Relaxed structures from a DFT study of HNEtMe adsorbed on fluorinated monoclinic HfO2(-111), with 18.3 F per nm²

They can include metastable forms and reference structures, such as a clean host or a free molecule. Learned potentials proposed many of the starting structures, and made any amorphous part.

A slab (C3F48H9Hf36NO48), relaxed in r2SCAN+rVV10 with the first 48 atoms held:
145
Lattice="11.8704 0 0 -4.9449 11.0328 0 0 0 32" pbc="T T F"
F 9.338 1.95 5.002
F 3.736 5.632 5
F -1.868 9.308 5
F 0.893 5.012 5.549
F 6.496 1.331 5.55
F 7.156 8.689 5.55
F 2.478 2.905 5.79
F 8.741 6.584 5.793
F 3.136 10.257 5.793
F -0.059 2.375 5.91
F 6.208 6.051 5.912
F 0.603 9.726 5.913
F 7.902 3.656 6.112
F 2.297 7.333 6.113
F -3.308 11.009 6.113
F 10.588 0.273 6.436
F 4.982 3.952 6.436
F -0.624 7.63 6.437
O 4.238 0.622 6.831
Hf 9.644 2.478 6.787
O -1.368 4.301 6.831
Hf 4.039 6.155 6.787
O 4.898 7.978 6.832
Hf -1.566 9.832 6.787
Hf 6.326 0.195 7.047
Hf 0.721 3.875 7.045
Hf 6.986 7.552 7.046
Hf 3.796 2.488 7.232
Hf -1.809 6.166 7.234
Hf 4.457 9.844 7.234
F 8.348 0.873 7.5
F 2.743 4.551 7.499
F -2.862 8.229 7.502
Hf 0.484 0.349 7.714
Hf 6.749 4.027 7.713
Hf 1.143 7.705 7.713
F 1.806 2.053 7.871
O 5.873 2.157 7.941
F 8.072 5.729 7.873
O 0.267 5.835 7.941
F 2.467 9.407 7.875
O 6.533 9.512 7.942
O -0.677 2.062 8.205
O 5.588 5.74 8.205
O -0.017 9.419 8.206
O 8.494 3.226 8.455
O 2.889 6.904 8.455
O -2.716 10.583 8.455
O 3.81 2.921 9.155
O -1.793 6.599 9.166
O 4.462 10.282 9.207
O 6.591 0.149 9.478
O 1.018 3.863 9.461
O 7.256 7.594 9.5
O 0.224 0.25 9.815
O 6.463 3.953 9.801
O 0.877 7.61 9.814
Hf 5.534 1.958 10.061
Hf -0.095 5.631 10.072
Hf 6.122 9.365 10.15
O -1.366 4.077 10.223
O 4.205 0.411 10.263
Hf -0.297 2.298 10.279
Hf 5.984 6.007 10.302
O 4.853 7.791 10.269
Hf 0.38 9.665 10.283
O 9.656 1.683 10.55
Hf 8.52 3.467 10.514
Hf 2.925 7.138 10.51
Hf -2.668 10.823 10.492
O 4.044 5.356 10.571
O -1.577 9.038 10.557
Hf 2.754 3.795 10.692
Hf -2.874 7.471 10.703
Hf 8.35 0.155 10.81
O 1.761 1.845 11.014
O 8.005 5.549 10.969
O 2.418 9.192 11.039
O 7.275 1.915 11.145
O 1.637 5.551 11.316
O -3.963 9.29 11.382
O 4.414 2.802 11.602
O -1.176 6.499 11.606
O 5.129 10.274 11.755
O -0.296 2.413 12.38
O 6.069 6.391 12.354
O 0.425 10.021 12.361
O 9.082 3.912 12.524
O 2.634 0.006 12.647
O 3.294 7.319 12.596
F 6.382 3.88 12.825
O 2.414 3.609 12.872
O -3.196 7.301 12.862
F 0.813 7.408 12.869
O 2.973 10.932 13
Hf 1.507 1.775 13.092
Hf 7.771 5.409 13.097
Hf 2.181 9.051 13.108
F 5.73 1.401 13.315
F -0.07 4.861 13.313
F 0.217 0.015 13.39
Hf 4.516 3.321 13.498
Hf -1.143 6.904 13.536
F 6.269 8.712 13.575
Hf -3.495 9.267 13.637
Hf 1.964 5.597 13.723
O -1.453 8.819 13.83
Hf 5.008 10.704 13.788
Hf -1.466 3.279 13.936
O 4.054 5.186 13.936
Hf 4.919 7.013 14.02
Hf -0.625 10.67 13.959
O 9.423 1.561 14.148
F 3.406 1.76 14.322
F 3.967 9.004 14.293
F -2.375 5.539 14.439
F 0.429 2.278 14.707
F 8.051 3.492 14.739
F 6.659 5.879 14.712
F 0.936 9.336 14.693
Hf 7.333 1.558 14.769
F 2.626 7.119 14.877
F 0.17 6.527 14.991
F -2.508 10.632 15.031
F 5.68 2.993 15.158
F 1.846 4.499 15.268
F 8.128 8.332 15.275
F 5.481 0.504 15.46
F 5.887 10.504 15.483
F 3.124 10.967 15.557
F -1.333 3.714 15.798
F 5.072 7.338 15.886
H 9.618 1.987 16.838
H 7.48 3.144 16.93
N 7.505 2.125 16.977
H 5.458 2.002 17.376
C 8.828 1.74 17.541
H 8.829 0.668 17.723
H 6.401 0.61 17.896
C 6.382 1.701 17.866
H 9.018 2.281 18.466
H 6.522 3.388 19.218
C 6.454 2.298 19.259
H 7.294 1.917 19.837
H 5.541 2.047 19.799

A slab (C3F48H9Hf36NO48), relaxed in r2SCAN+rVV10 with the first 48 atoms held:
145
Lattice="11.8704 0 0 -4.9449 11.0328 0 0 0 32" pbc="T T F"
F 9.338 1.95 5.002
F 3.736 5.632 5
F -1.868 9.308 5
F 0.893 5.012 5.549
F 6.496 1.331 5.55
F 7.156 8.689 5.55
F 2.478 2.905 5.79
F 8.741 6.584 5.793
F 3.136 10.257 5.793
F -0.059 2.375 5.91
F 6.208 6.051 5.912
F 0.603 9.726 5.913
F 7.902 3.656 6.112
F 2.297 7.333 6.113
F -3.308 11.009 6.113
F 10.588 0.273 6.436
F 4.982 3.952 6.436
F -0.624 7.63 6.437
O 4.238 0.622 6.831
Hf 9.644 2.478 6.787
O -1.368 4.301 6.831
Hf 4.039 6.155 6.787
O 4.898 7.978 6.832
Hf -1.566 9.832 6.787
Hf 6.326 0.195 7.047
Hf 0.721 3.875 7.045
Hf 6.986 7.552 7.046
Hf 3.796 2.488 7.232
Hf -1.809 6.166 7.234
Hf 4.457 9.844 7.234
F 8.348 0.873 7.5
F 2.743 4.551 7.499
F -2.862 8.229 7.502
Hf 0.484 0.349 7.714
Hf 6.749 4.027 7.713
Hf 1.143 7.705 7.713
F 1.806 2.053 7.871
O 5.873 2.157 7.941
F 8.072 5.729 7.873
O 0.267 5.835 7.941
F 2.467 9.407 7.875
O 6.533 9.512 7.942
O -0.677 2.062 8.205
O 5.588 5.74 8.205
O -0.017 9.419 8.206
O 8.494 3.226 8.455
O 2.889 6.904 8.455
O -2.716 10.583 8.455
O 3.813 2.907 9.171
O -1.79 6.598 9.164
O 4.47 10.264 9.195
O 6.618 0.207 9.518
O 0.998 3.882 9.476
O 7.257 7.569 9.497
O 0.208 0.252 9.823
O 6.481 3.92 9.816
O 0.875 7.613 9.816
Hf 5.491 1.977 10.111
Hf -0.098 5.65 10.084
Hf 6.147 9.347 10.148
O -1.403 4.1 10.244
O 4.207 0.422 10.265
Hf -0.29 2.317 10.289
Hf 5.974 5.99 10.279
O 4.873 7.773 10.293
Hf 0.384 9.681 10.311
O 9.628 1.683 10.539
Hf 8.539 3.471 10.485
O 4.022 5.365 10.502
Hf 2.921 7.145 10.505
O -1.564 9.043 10.549
Hf -2.676 10.825 10.511
Hf 2.76 3.808 10.72
Hf -2.858 7.488 10.702
Hf 8.385 0.097 10.772
O 1.763 1.855 10.97
O 8.028 5.523 10.971
O 2.433 9.196 11.016
O 1.631 5.579 11.331
O -3.951 9.271 11.35
O 7.248 1.896 11.376
O -1.183 6.517 11.623
O 4.45 2.887 11.653
O 5.089 10.206 11.732
O -0.258 2.609 12.328
O 5.984 6.155 12.336
O 0.452 10.005 12.356
O 2.617 0.053 12.611
O 8.87 3.697 12.588
O 3.269 7.33 12.585
O -3.239 7.277 12.826
O 2.356 3.637 12.855
F 0.778 7.444 12.905
F 0.149 0.087 13.009
Hf 1.477 1.781 13.046
O 3.043 10.952 12.962
Hf 7.745 5.427 13.065
Hf 2.15 9.088 13.105
F 6.409 3.699 13.157
F -0.11 4.928 13.32
F 6.24 8.506 13.301
F 5.469 1.346 13.426
Hf 7.623 1.93 13.567
Hf -1.194 6.977 13.562
Hf 4.367 3.32 13.666
Hf 1.913 5.646 13.696
Hf -3.623 9.254 13.718
O -1.53 8.872 13.825
Hf 5.158 10.651 13.801
O 9.666 1.527 13.86
Hf -1.402 3.363 14.032
O 3.951 5.225 13.963
Hf 4.879 6.985 13.985
Hf -0.732 10.717 14.052
F -2.351 5.459 14.348
F 4.002 9.027 14.255
F 3.17 1.802 14.378
F 0.346 2.178 14.673
F 6.649 5.894 14.677
F 1.017 9.544 14.704
F 2.538 7.214 14.842
F 8.332 3.373 14.878
F -2.794 10.671 14.946
F 0.068 6.603 15.034
F 6.669 10.025 15.013
F 7.15 1.092 15.221
F 1.726 4.527 15.221
F -3.593 8.034 15.2
F 5.266 3.16 15.344
F 5.068 7.372 15.835
F 4.511 0.141 15.86
F -1.142 3.743 15.866
H 8.772 0.758 16.033
N 4.476 11.013 16.118
H 2.872 9.666 16.219
H 11.181 1.149 16.39
C 3.689 9.982 16.863
C 10.545 0.475 16.956
H 4.339 9.122 17.021
H 6.198 10.663 17.289
H 10.165 1.02 17.82
H 7.457 0.368 17.994
C 3.097 10.494 18.164
H 2.421 9.737 18.564
H 3.852 10.695 18.922

A slab (C3F48H9Hf36NO48), relaxed in r2SCAN+rVV10 with the first 48 atoms held:
145
Lattice="11.8704 0 0 -4.9449 11.0328 0 0 0 32" pbc="T T F"
F 9.338 1.95 5.002
F 3.736 5.632 5
F -1.868 9.308 5
F 0.893 5.012 5.549
F 6.496 1.331 5.55
F 7.156 8.689 5.55
F 2.478 2.905 5.79
F 8.741 6.584 5.793
F 3.136 10.257 5.793
F -0.059 2.375 5.91
F 6.208 6.051 5.912
F 0.603 9.726 5.913
F 7.902 3.656 6.112
F 2.297 7.333 6.113
F -3.308 11.009 6.113
F 10.588 0.273 6.436
F 4.982 3.952 6.436
F -0.624 7.63 6.437
O 4.238 0.622 6.831
Hf 9.644 2.478 6.787
O -1.368 4.301 6.831
Hf 4.039 6.155 6.787
O 4.898 7.978 6.832
Hf -1.566 9.832 6.787
Hf 6.326 0.195 7.047
Hf 0.721 3.875 7.045
Hf 6.986 7.552 7.046
Hf 3.796 2.488 7.232
Hf -1.809 6.166 7.234
Hf 4.457 9.844 7.234
F 8.348 0.873 7.5
F 2.743 4.551 7.499
F -2.862 8.229 7.502
Hf 0.484 0.349 7.714
Hf 6.749 4.027 7.713
Hf 1.143 7.705 7.713
F 1.806 2.053 7.871
O 5.873 2.157 7.941
F 8.072 5.729 7.873
O 0.267 5.835 7.941
F 2.467 9.407 7.875
O 6.533 9.512 7.942
O -0.677 2.062 8.205
O 5.588 5.74 8.205
O -0.017 9.419 8.206
O 8.494 3.226 8.455
O 2.889 6.904 8.455
O -2.716 10.583 8.455
O 3.813 2.915 9.189
O -1.79 6.589 9.172
O 4.473 10.274 9.165
O 6.597 0.21 9.495
O 1.01 3.888 9.51
O 7.265 7.555 9.475
O 0.212 0.256 9.816
O 6.474 3.93 9.822
O 0.877 7.604 9.816
Hf 5.486 1.988 10.141
Hf -0.112 5.657 10.11
Hf 6.17 9.325 10.082
O 4.865 7.778 10.243
O 4.208 0.417 10.285
Hf -0.283 2.329 10.298
O -1.404 4.103 10.259
Hf 5.978 5.995 10.291
Hf 0.371 9.67 10.287
O 9.643 1.688 10.546
Hf 8.531 3.468 10.511
O 4.029 5.365 10.545
Hf 2.933 7.155 10.49
O -1.576 9.04 10.515
Hf -2.685 10.815 10.505
Hf 8.352 0.131 10.707
Hf -2.844 7.484 10.723
Hf 2.779 3.789 10.757
O 1.772 1.845 10.988
O 8.032 5.529 10.976
O 2.421 9.202 10.988
O 7.257 1.908 11.344
O -3.973 9.249 11.323
O 1.647 5.586 11.364
O 5.09 10.197 11.624
O 4.415 2.835 11.722
O -1.153 6.555 11.653
O -0.216 2.664 12.338
O 6.012 6.301 12.333
O 0.396 9.891 12.348
O 8.872 3.711 12.627
O 3.281 7.383 12.595
O -2.353 10.999 12.587
O 3.04 10.966 12.837
F 0.14 0.093 12.904
O 2.384 3.618 12.929
F 6.405 3.781 12.927
O -3.242 7.314 12.857
Hf 1.488 1.757 13.054
Hf 7.741 5.459 13.05
F 0.815 7.389 13.141
Hf 2.145 9.12 13.086
F 6.164 8.604 13.325
F 5.582 1.208 13.361
F -0.112 5.02 13.429
Hf 2.034 5.614 13.582
Hf 5.098 10.647 13.56
Hf 7.62 1.927 13.709
Hf -1.222 6.984 13.662
Hf -3.674 9.312 13.713
O 9.71 1.505 13.832
Hf 4.5 3.282 13.776
O 4.072 5.186 13.89
O -1.619 8.887 13.945
Hf 4.872 7.031 14.04
Hf -0.735 10.671 14.004
Hf -1.369 3.357 14.066
F 3.304 1.667 14.184
F -2.424 5.471 14.374
F 3.922 9.159 14.362
F 0.38 2.17 14.683
F 6.61 5.828 14.681
F 1.022 9.563 14.696
F 2.751 7.072 14.884
F -2.93 10.79 14.91
F 6.103 2.839 14.987
F 8.503 3.293 14.978
F 6.417 10.273 15.01
F 7.592 0.728 15.205
F 1.613 4.769 15.221
F 8.033 8.166 15.223
F -0.3 6.825 15.33
F 4.519 0.225 15.799
F 5.181 7.488 15.85
F -1.012 3.843 15.856
N 3.913 3.214 16.173
H 2.385 1.752 16.309
H 5.26 4.811 16.334
H 4.632 2.52 16.379
H 3.575 5.216 16.678
C 2.692 2.66 16.816
H 1.889 3.388 16.787
C 4.356 4.472 16.841
H 2.91 2.395 17.85
C 4.664 4.327 18.321
H 5.382 3.522 18.496
H 5.111 5.255 18.68
H 3.772 4.136 18.916

The free adsorbate (C3H9N), relaxed in r2SCAN+rVV10:
13
C3H9N
C -0.945 0.342 1.153
C -0.914 -0.264 -0.25
N 0.196 0.139 -1.103
C 1.504 -0.276 -0.623
H -1.83 0.007 1.698
H -0.978 1.433 1.101
H -0.069 0.058 1.739
H -0.888 -1.357 -0.178
H -1.841 -0.01 -0.772
H 0.18 1.145 -1.226
H 1.531 -1.367 -0.57
H 2.267 0.038 -1.336
H 1.785 0.113 0.367
